Relaxed structures: P63/mmc Be(0001) on Cmcm InVO4(011)

14 cells of Be(0001) on 1 of InVO4(011), with [5-4-10] along [100]; the film is strained by +3.6% and −3.9% in the plane and +0.0% along its normal. The learned potential PET-MAD placed the film on the substrate, for up to three pairs of terminations. DFT then relaxed up to 6 Å on each side of the interface, with the rest of the substrate held and the rest of the film rigid, and the same atoms of each slab alone.

The interface (Be84In14O56V14), relaxed in r2SCAN+rVV10:
168
Lattice="5.7511 0 0 0 10.7321 0 0 0 40.96" pbc="T T F"
O 5.748 5.44 6.502
O 0.003 0.245 6.584
O 1.383 2.78 6.675
O 4.359 2.771 6.675
V 5.75 1.93 7.17
In 2.875 3.681 7.773
In 0.002 9.443 7.834
V 5.749 5.78 8.041
O 5.745 7.505 8.222
O 5.748 1.923 8.849
O 1.517 5.099 8.751
O 4.231 5.096 8.752
O 2.875 7.787 9.305
O 1.41 10.138 9.268
O 4.34 10.137 9.267
O 2.875 2.272 9.359
V 2.875 9.35 9.854
In 2.874 5.903 10.279
In 5.75 0.582 10.443
V 2.874 2.469 10.995
O 2.874 4.084 11.371
O 2.877 9.427 11.505
O 1.405 1.71 11.624
O 4.345 1.712 11.624
O 1.481 6.748 11.786
O 4.269 6.746 11.785
O 0.001 4.409 11.934
O 0.001 9.783 11.933
V 0 5.993 12.418
In 0 2.563 13.004
In 2.876 7.929 13.004
V 0 9.865 13.59
O 0 0.725 14.085
O 0 6.094 14.082
O 1.476 9.095 14.194
O 4.275 9.095 14.194
O 1.4 3.44 14.42
O 4.351 3.44 14.42
O 2.876 1.078 14.529
O 2.876 6.441 14.531
V 2.876 2.669 15.024
In 0 4.605 15.609
In 2.876 9.971 15.609
V 2.876 6.541 16.195
O 2.876 2.77 16.688
O 2.876 8.133 16.69
O 1.4 5.771 16.799
O 4.351 5.771 16.799
O 1.476 0.116 17.025
O 4.275 0.116 17.025
O 0 3.117 17.137
O 0 8.486 17.134
V 0 10.078 17.629
In 2.876 1.282 18.215
In 0 6.648 18.215
V 0 3.218 18.8
O 0.009 4.808 19.27
O 0.029 10.189 19.291
O 1.48 2.45 19.389
O 4.262 2.466 19.405
O 1.414 7.594 19.558
O 4.391 7.611 19.58
O 2.925 5.286 19.824
O 2.89 10.563 19.803
V 2.894 6.911 20.188
In 2.851 3.383 20.785
In 0.015 8.716 20.835
V 2.951 10.698 21.456
O 2.804 1.556 21.919
O 2.902 7.249 21.867
O 1.3 4.388 21.959
O 4.499 10.044 22.017
O 1.553 9.788 22.176
O 5.694 2.108 22.328
O 4.167 4.294 22.27
O 0.262 7.45 22.472
V 5.717 3.659 22.905
In 2.616 5.431 23.235
In 0.071 0.31 23.41
V 1.833 8.097 23.426
Be 5.138 7.354 23.804
O 3.627 7.765 24.336
O 1.445 3.386 24.355
O 5.448 5.817 24.401
O 0.174 8.588 24.552
Be 2.087 2.011 25.271
Be 4.554 4.913 25.337
Be 3.29 9.005 25.342
Be 2.472 4.163 25.407
Be 0.84 6 25.429
Be 2.896 6.728 25.368
Be 3.738 0.507 25.458
Be 4.172 2.687 25.484
Be 0.394 3.311 25.519
Be 5.367 9.71 25.547
Be 1.78 10.529 25.501
Be 1.239 8.233 25.648
Be 0.05 1.132 25.651
Be 2.878 3.053 27.237
Be 1.209 4.636 27.238
Be 3.269 5.425 27.203
Be 2.482 0.753 27.305
Be 4.537 1.488 27.315
Be 0.859 2.269 27.301
Be 4.927 3.878 27.274
Be 5.284 6.173 27.341
Be 1.59 6.918 27.288
Be 3.657 7.682 27.343
Be 2.044 9.175 27.34
Be 4.095 9.892 27.254
Be 0.429 10.626 27.326
Be 5.711 8.396 27.411
Be 3.757 0.46 29.099
Be 0.068 1.24 29.092
Be 2.126 2.014 29.072
Be 4.171 2.776 29.087
Be 0.464 3.551 29.078
Be 2.517 4.311 29.067
Be 4.552 5.079 29.096
Be 0.849 5.839 29.096
Be 2.897 6.598 29.102
Be 4.95 7.369 29.115
Be 1.273 8.129 29.128
Be 3.321 8.914 29.119
Be 5.38 9.67 29.125
Be 1.695 10.436 29.107
Be 2.448 0.759 30.889
Be 4.502 1.526 30.889
Be 0.805 2.292 30.889
Be 2.859 3.059 30.889
Be 4.913 3.825 30.889
Be 1.216 4.592 30.889
Be 3.27 5.358 30.889
Be 5.324 6.125 30.889
Be 1.627 6.891 30.889
Be 3.68 7.658 30.889
Be 5.734 8.425 30.889
Be 2.037 9.191 30.889
Be 4.091 9.958 30.889
Be 0.394 10.724 30.889
Be 3.743 0.471 32.675
Be 0.046 1.238 32.675
Be 2.1 2.004 32.675
Be 4.154 2.771 32.675
Be 0.457 3.538 32.675
Be 2.511 4.304 32.675
Be 4.565 5.071 32.675
Be 0.868 5.837 32.675
Be 2.922 6.604 32.675
Be 4.976 7.37 32.675
Be 1.279 8.137 32.675
Be 3.333 8.904 32.675
Be 5.386 9.67 32.675
Be 1.689 10.437 32.675
Be 2.449 0.755 34.502
Be 4.503 1.521 34.502
Be 0.806 2.288 34.502
Be 2.86 3.054 34.502
Be 4.914 3.821 34.502
Be 1.217 4.588 34.502
Be 3.271 5.354 34.502
Be 5.325 6.121 34.502
Be 1.628 6.887 34.502
Be 3.682 7.654 34.502
Be 5.736 8.42 34.502
Be 2.039 9.187 34.502
Be 4.093 9.954 34.502
Be 0.396 10.72 34.502

The strained slab of P63/mmc Be(0001) alone (Be84), relaxed in r2SCAN+rVV10:
84
Lattice="5.7511 0 0 0 10.7321 0 0 0 22.4" pbc="T T F"
Be 3.77 0.488 6.619
Be 0.073 1.254 6.619
Be 2.127 2.021 6.619
Be 4.181 2.788 6.619
Be 0.484 3.554 6.619
Be 2.538 4.321 6.619
Be 4.592 5.087 6.619
Be 0.895 5.854 6.619
Be 2.949 6.62 6.619
Be 5.003 7.387 6.619
Be 1.306 8.153 6.619
Be 3.359 8.92 6.619
Be 5.413 9.687 6.619
Be 1.716 10.453 6.619
Be 0.392 0.014 8.474
Be 2.446 0.78 8.474
Be 4.499 1.547 8.474
Be 0.802 2.314 8.474
Be 2.856 3.08 8.474
Be 4.91 3.847 8.474
Be 1.213 4.613 8.474
Be 3.267 5.38 8.474
Be 5.321 6.146 8.474
Be 1.624 6.913 8.474
Be 3.678 7.68 8.474
Be 5.732 8.446 8.474
Be 2.035 9.213 8.474
Be 4.089 9.979 8.474
Be 3.757 0.491 10.286
Be 0.059 1.257 10.286
Be 2.113 2.024 10.286
Be 4.167 2.79 10.286
Be 0.47 3.557 10.286
Be 2.524 4.324 10.286
Be 4.578 5.09 10.286
Be 0.881 5.857 10.286
Be 2.935 6.623 10.286
Be 4.989 7.39 10.286
Be 1.292 8.156 10.286
Be 3.346 8.923 10.286
Be 5.4 9.69 10.286
Be 1.703 10.456 10.286
Be 0.395 0.012 12.088
Be 2.449 0.779 12.088
Be 4.502 1.545 12.088
Be 0.805 2.312 12.088
Be 2.859 3.078 12.088
Be 4.913 3.845 12.088
Be 1.216 4.612 12.088
Be 3.27 5.378 12.088
Be 5.324 6.145 12.088
Be 1.627 6.911 12.088
Be 3.681 7.678 12.088
Be 5.735 8.444 12.088
Be 2.038 9.211 12.088
Be 4.092 9.978 12.088
Be 3.744 0.491 13.873
Be 0.046 1.258 13.873
Be 2.1 2.024 13.873
Be 4.154 2.791 13.873
Be 0.457 3.557 13.873
Be 2.511 4.324 13.873
Be 4.565 5.09 13.873
Be 0.868 5.857 13.873
Be 2.922 6.624 13.873
Be 4.976 7.39 13.873
Be 1.279 8.157 13.873
Be 3.333 8.923 13.873
Be 5.387 9.69 13.873
Be 1.69 10.457 13.873
Be 0.396 0.008 15.701
Be 2.45 0.774 15.701
Be 4.504 1.541 15.701
Be 0.807 2.308 15.701
Be 2.861 3.074 15.701
Be 4.915 3.841 15.701
Be 1.217 4.607 15.701
Be 3.271 5.374 15.701
Be 5.325 6.14 15.701
Be 1.628 6.907 15.701
Be 3.682 7.674 15.701
Be 5.736 8.44 15.701
Be 2.039 9.207 15.701
Be 4.093 9.973 15.701
